Relaxed structures from a DFT study of a free-standing (110) film of 4 cation layers cut from rutile (P42/mnm) SnO2; 2×1 cell, with 2 × (O replaced by NH) on each face per 43 Å² cell

They can include metastable forms, forms that only their symmetry keeps from distorting, and reference structures, such as a clean host or a free molecule. Many lattices were held, and may come from another functional. Learned potentials proposed many of the starting structures, and made any amorphous part.

A film (4 H, 4 N, 28 O and 16 Sn atoms), relaxed in r2SCAN+rVV10:
52
Lattice="6.4011 0 0 0 6.7145 0 0 0 28.5" pbc="T T F"
H 3.17 2.667 7.011
H 3.16 4.303 7.06
N 3.184 3.468 7.636
O 0.043 3.534 7.807
N 4.799 1.266 8.839
O 1.605 1.325 9.042
Sn 4.865 3.332 9.019
Sn 1.562 3.419 9.065
O 1.631 5.536 9.075
O 4.773 5.394 9.195
Sn 6.369 0.053 9.316
Sn 3.236 0.09 9.379
O 3.182 3.35 10.385
O 0.022 3.358 10.473
O 0.014 0.011 11.337
O 3.187 0.019 11.372
Sn 3.199 3.364 12.441
O 4.796 2.055 12.529
Sn 0 3.365 12.489
O 4.794 4.674 12.537
O 1.605 2.056 12.566
O 1.606 4.676 12.552
Sn 1.594 0.008 12.689
Sn 4.807 0.006 12.665
O 3.209 0.007 13.954
O 6.392 0.006 13.962
O 3.21 3.367 14.538
O 6.393 3.367 14.546
Sn 1.607 3.368 15.812
Sn 4.795 3.365 15.835
O 1.594 1.32 15.946
O 1.596 5.415 15.937
Sn 3.201 0.01 16.012
O 4.808 1.319 15.962
O 4.806 5.414 15.973
Sn 0.001 0.009 16.06
O 0.014 3.377 17.129
O 3.187 3.369 17.164
O 3.178 0.006 18.028
O 0.019 6.712 18.116
Sn 6.366 3.451 19.121
Sn 3.233 3.413 19.184
O 4.829 2.04 19.307
Sn 1.639 0.066 19.436
O 1.57 2.182 19.425
O 1.596 4.686 19.458
Sn 4.737 6.693 19.481
N 4.803 4.627 19.66
O 3.158 0.181 20.694
N 0.017 0.113 20.864
H 0.04 0.947 21.442
H 0.032 6.027 21.489
